Relaxed point defects in AgMg2AlTe4 (I-42m)

Each is one defect in a periodic cell, named by the atoms that it adds and removes. Nearby atoms may have rearranged, and its site needn't be the most stable one. Unless it was free, the lattice is the bulk crystal's, which may come from another functional.

As in place of one Te atom (Ag6Al6AsMg12Te23, charge +1), relaxed in r2SCAN+rVV10:
48
Lattice="3.2011 -9.6032 -6.2068 3.2011 9.6032 -6.2068 9.6032 -3.2011 6.2068" pbc="T T T"
Mg 6.526 -3.219 -9.344
Mg 9.432 -0.072 -9.291
Mg 6.319 3.04 -9.283
Te 5.439 -0.953 -7.989
As 7.365 0.974 -8.016
Te 11.215 -1.564 -7.799
Te 4.871 4.846 -7.78
Te 7.898 -4.837 -7.579
Al 6.362 -6.435 -6.175
Ag 9.665 -3.184 -6.168
Ag 3.244 3.303 -6.135
Al 6.604 0.225 -5.86
Te 14.286 -1.499 -4.873
Te 4.884 7.866 -4.843
Te 11.332 -4.856 -4.668
Te 11.241 1.456 -4.747
Te 7.849 4.808 -4.73
Te 7.822 -7.964 -4.631
Te 4.87 -4.962 -4.593
Te 8.011 -1.527 -4.599
Te 4.857 1.608 -4.57
Mg 9.584 -6.4 -3.185
Mg 12.8 -3.061 -3.171
Mg 9.572 6.359 -3.169
Mg 6.381 -3.181 -3.09
Mg 3.212 -0.018 -3.035
Mg 9.633 0.024 -2.974
Mg 6.389 3.246 -2.945
Te 11.069 -8.107 -1.604
Te 8.152 -4.674 -1.568
Te 11.114 4.694 -1.567
Te 4.766 -1.671 -1.468
Te 1.658 1.678 -1.502
Te 11.222 -1.625 -1.425
Te 8.074 1.687 -1.406
Al 9.53 -9.624 -0.132
Al 3.21 -3.249 -0.091
Al 9.646 -3.171 -0.022
Al 9.64 3.229 0.023
Ag 6.371 0.035 0.09
Ag 6.736 -6.069 0.299
Ag 12.439 -6.838 0.383
Te 11.161 -4.697 1.493
Te 8.085 -1.709 1.484
Te 11.134 1.726 1.572
Mg 9.594 -6.428 3.033
Mg 9.609 -0.032 3.076
Ag 9.575 -3.241 6.135

As in place of one Te atom (Ag16Al16AsMg32Te63, charge -1), relaxed in r2SCAN+rVV10:
128
Lattice="0 -12.8043 -12.4136 -12.8043 0 -12.4136 12.8043 0 -12.4136" pbc="T T T"
Ag 0.004 -12.802 -37.197
Mg 3.054 -12.684 -33.986
Mg 0.123 -9.755 -33.983
As 1.503 -11.307 -32.553
Al 0.142 -12.668 -31.178
Ag 3.027 -9.779 -31.176
Al -6.383 -12.798 -31.039
Al 6.372 -12.802 -31.034
Ag -3.161 -9.604 -31.02
Al 0.002 -6.432 -31.035
Te -1.482 -11.298 -29.561
Te 4.862 -11.253 -29.561
Te 1.552 -7.941 -29.562
Mg -3.166 -12.782 -27.964
Mg -0.001 -9.605 -27.973
Mg -9.602 -12.801 -27.919
Mg -6.397 -9.599 -27.925
Mg 6.393 -9.618 -27.942
Mg -3.196 -6.403 -27.934
Mg 3.188 -6.412 -27.943
Mg -0.002 -3.205 -27.921
Te -4.719 -11.139 -26.33
Te 1.681 -11.125 -26.343
Te 8.086 -11.117 -26.319
Te -1.67 -8.082 -26.33
Te 4.728 -8.076 -26.33
Te 1.689 -4.721 -26.32
Ag -6.415 -12.792 -24.807
Ag 0.003 -12.8 -24.83
Al -9.607 -9.607 -24.789
Al -3.206 -9.599 -24.836
Al 3.2 -9.606 -24.84
Al 9.627 -9.616 -24.805
Ag -6.405 -6.405 -24.817
Ag -0.002 -6.397 -24.821
Ag 6.403 -6.401 -24.819
Al -3.197 -3.198 -24.822
Al 3.191 -3.179 -24.806
Te -8.113 -11.158 -23.302
Te -1.68 -11.124 -23.332
Te 4.727 -11.12 -23.329
Te 11.146 -11.106 -23.298
Te -4.729 -8.089 -23.319
Te 1.685 -8.077 -23.331
Te 8.086 -8.078 -23.331
Te -1.675 -4.719 -23.32
Te 4.728 -4.72 -23.33
Te 1.702 -1.66 -23.299
Mg -3.211 -12.799 -21.724
Mg -6.446 -9.608 -21.721
Mg -0.001 -9.598 -21.727
Mg 6.416 -9.604 -21.72
Mg -9.611 -6.444 -21.722
Mg -3.205 -6.398 -21.724
Mg 3.202 -6.39 -21.72
Mg 9.622 -6.418 -21.713
Mg -6.396 -3.205 -21.724
Mg -0.004 -3.161 -21.716
Mg 6.388 -3.183 -21.713
Mg -3.157 -0.007 -21.714
Te -4.888 -11.278 -20.118
Te 1.525 -11.279 -20.12
Te 7.945 -11.276 -20.12
Te -7.968 -7.967 -20.078
Te -1.52 -7.921 -20.116
Te 4.885 -7.922 -20.118
Te 11.309 -7.942 -20.144
Te -4.878 -4.878 -20.11
Te 1.53 -4.861 -20.12
Te 7.929 -4.877 -20.128
Te -1.492 -1.497 -20.101
Te 4.865 -1.498 -20.142
Ag -3.207 -9.601 -18.614
Ag 3.205 -9.6 -18.609
Al -6.423 -6.42 -18.642
Al 0.007 -6.385 -18.625
Al 6.41 -6.396 -18.614
Ag -9.602 -3.206 -18.614
Ag -3.18 -3.181 -18.632
Ag 3.201 -3.162 -18.606
Ag 9.602 -3.202 -18.606
Te -1.523 -11.279 -17.119
Te 4.886 -11.285 -17.121
Te -4.887 -7.919 -17.121
Te 1.52 -7.921 -17.12
Te 7.932 -7.93 -17.127
Te -7.919 -4.883 -17.12
Te -1.522 -4.875 -17.122
Te 4.876 -4.874 -17.126
Te 11.292 -4.882 -17.124
Te -4.873 -1.522 -17.121
Te 1.507 -1.488 -17.146
Te 7.923 -1.513 -17.124
Mg 3.2 -0.004 -15.559
Mg 0.004 -9.604 -15.504
Mg -3.199 -6.402 -15.521
Mg 3.207 -6.399 -15.511
Mg -6.399 -3.197 -15.52
Mg 0.02 -3.172 -15.546
Mg 6.403 -3.197 -15.52
Mg 9.601 -0.003 -15.508
Te 1.679 -11.127 -13.901
Te -1.681 -8.076 -13.91
Te 4.717 -8.088 -13.905
Te -4.721 -4.722 -13.913
Te 1.668 -4.723 -13.914
Te 8.082 -4.724 -13.91
Te -8.075 -1.681 -13.91
Te -1.676 -1.676 -13.922
Te 4.724 -1.67 -13.915
Te 11.134 -1.671 -13.901
Ag 0.011 -6.417 -12.393
Al -3.196 -3.194 -12.417
Al 3.206 -3.206 -12.422
Ag 6.409 -0.001 -12.405
Te 1.646 -8.116 -10.887
Te -1.68 -4.727 -10.919
Te 4.716 -4.729 -10.905
Te -4.727 -1.679 -10.919
Te 1.681 -1.679 -10.919
Te 8.088 -1.675 -10.906
Mg 0.003 -3.209 -9.311
Mg 3.207 -0.002 -9.313
Te 1.525 -4.886 -7.705
Te -1.524 -1.524 -7.708
Te 4.886 -1.522 -7.701
Al -0.001 -0.001 -6.205
Te 1.525 -1.523 -4.705

As in place of one Te atom (Ag16Al16AsMg32Te63, atomic moments summing to 0.5 μB), relaxed in r2SCAN+rVV10:
128
Lattice="0 -12.8043 -12.4136 -12.8043 0 -12.4136 12.8043 0 -12.4136" pbc="T T T"
Ag 0.01 -12.798 -37.188
Mg -3.178 -12.8 -34.13
Mg 3.142 -12.709 -33.969
Mg 0.101 -9.668 -33.969
As 1.459 -11.352 -32.51
Ag 3.091 -9.719 -31.224
Al 0.088 -12.72 -31.058
Ag -3.196 -9.6 -31.026
Te 4.822 -11.312 -29.631
Te 1.495 -7.983 -29.635
Te -1.532 -11.291 -29.544
Mg 6.373 -9.64 -27.967
Mg 3.165 -6.432 -27.97
Mg -3.204 -12.802 -27.939
Mg -0.028 -9.621 -27.947
Te 4.705 -8.099 -26.36
Te -4.734 -11.133 -26.323
Te 1.674 -11.131 -26.348
Te 8.087 -11.131 -26.325
Te -1.677 -8.074 -26.329
Te 1.678 -4.72 -26.325
Ag 6.385 -6.42 -24.851
Ag -6.42 -12.797 -24.807
Al -9.609 -9.615 -24.798
Al -3.202 -9.607 -24.836
Al 3.192 -9.612 -24.839
Al 9.625 -9.608 -24.807
Ag -6.403 -6.403 -24.824
Ag -0.002 -6.396 -24.82
Al -3.192 -3.194 -24.821
Te -8.106 -11.15 -23.293
Te -1.674 -11.126 -23.338
Te 4.722 -11.126 -23.338
Te 11.163 -11.101 -23.278
Te -4.717 -8.076 -23.334
Te 1.679 -8.083 -23.338
Te 8.061 -8.089 -23.344
Te -1.67 -4.715 -23.321
Te 4.718 -4.744 -23.343
Te 1.708 -1.644 -23.279
Mg -6.401 -9.613 -21.744
Mg 0.002 -9.604 -21.728
Mg 6.4 -9.61 -21.723
Mg -3.193 -6.401 -21.726
Mg 3.197 -6.406 -21.722
Mg 0.01 -3.182 -21.718
Te -4.872 -11.284 -20.128
Te 1.525 -11.28 -20.121
Te 7.93 -11.281 -20.119
Te -7.936 -7.937 -20.131
Te -1.519 -7.928 -20.119
Te 4.877 -7.931 -20.12
Te 11.258 -7.925 -20.146
Te -4.874 -4.876 -20.116
Te 1.526 -4.877 -20.118
Te 7.924 -4.882 -20.126
Te 4.882 -1.55 -20.141
Te -1.474 -1.479 -20.105
Al 6.403 -12.801 -18.625
Ag -3.196 -9.606 -18.615
Ag 3.201 -9.605 -18.611
Al -6.404 -6.404 -18.62
Al 0.007 -6.404 -18.623
Al 6.4 -6.406 -18.622
Ag -3.179 -3.181 -18.623
Ag 3.203 -3.198 -18.607
Ag 9.602 -3.203 -18.616
Te -1.517 -11.284 -17.122
Te 4.88 -11.283 -17.121
Te -4.89 -7.94 -17.126
Te 1.524 -7.929 -17.119
Te 7.92 -7.928 -17.122
Te -7.938 -4.888 -17.126
Te -1.527 -4.889 -17.125
Te 4.879 -4.887 -17.119
Te 11.286 -4.874 -17.111
Te -4.886 -1.528 -17.127
Te 1.511 -1.535 -17.125
Te 7.931 -1.519 -17.109
Mg 3.198 -12.799 -15.513
Mg 0.009 -9.609 -15.51
Mg 6.396 -9.602 -15.512
Mg -3.203 -6.419 -15.515
Mg 3.204 -6.411 -15.51
Mg 9.595 -6.402 -15.517
Mg -6.416 -3.204 -15.516
Mg 0.001 -3.208 -15.521
Mg 6.403 -3.21 -15.516
Mg 3.182 -0.032 -15.531
Te 1.677 -11.133 -13.9
Te -1.671 -8.088 -13.91
Te 4.716 -8.092 -13.896
Te -4.73 -4.731 -13.924
Te 1.674 -4.737 -13.908
Te 8.087 -4.72 -13.904
Te -8.084 -1.672 -13.911
Te -1.681 -1.68 -13.928
Te 4.732 -1.678 -13.914
Te 11.144 -1.663 -13.885
Ag 0.008 -6.423 -12.393
Al -9.603 -3.181 -12.395
Al -3.202 -3.202 -12.434
Al 3.198 -3.204 -12.421
Ag -0.003 -0.004 -12.419
Ag 6.409 -0.004 -12.405
Te 1.658 -8.113 -10.882
Te -1.684 -4.726 -10.934
Te 4.728 -4.719 -10.919
Te -4.725 -1.685 -10.933
Te 1.68 -1.675 -10.925
Te 8.092 -1.672 -10.908
Mg -3.217 -6.402 -9.341
Mg 3.19 -6.406 -9.334
Mg -6.4 -3.217 -9.338
Mg -0.006 -3.201 -9.329
Mg 6.405 -3.196 -9.313
Mg -3.2 -0.007 -9.328
Mg 3.202 0 -9.314
Te 1.521 -4.875 -7.718
Te -1.525 -1.527 -7.713
Te 4.878 -1.522 -7.707
Al -0.041 -6.39 -6.251
Ag 3.198 -3.198 -6.205
Al -6.388 -0.042 -6.248
Al 0.001 -0.002 -6.213
Te 1.523 -1.521 -4.71
Mg -0.002 -3.188 -3.093
Mg -3.184 -0.004 -3.092
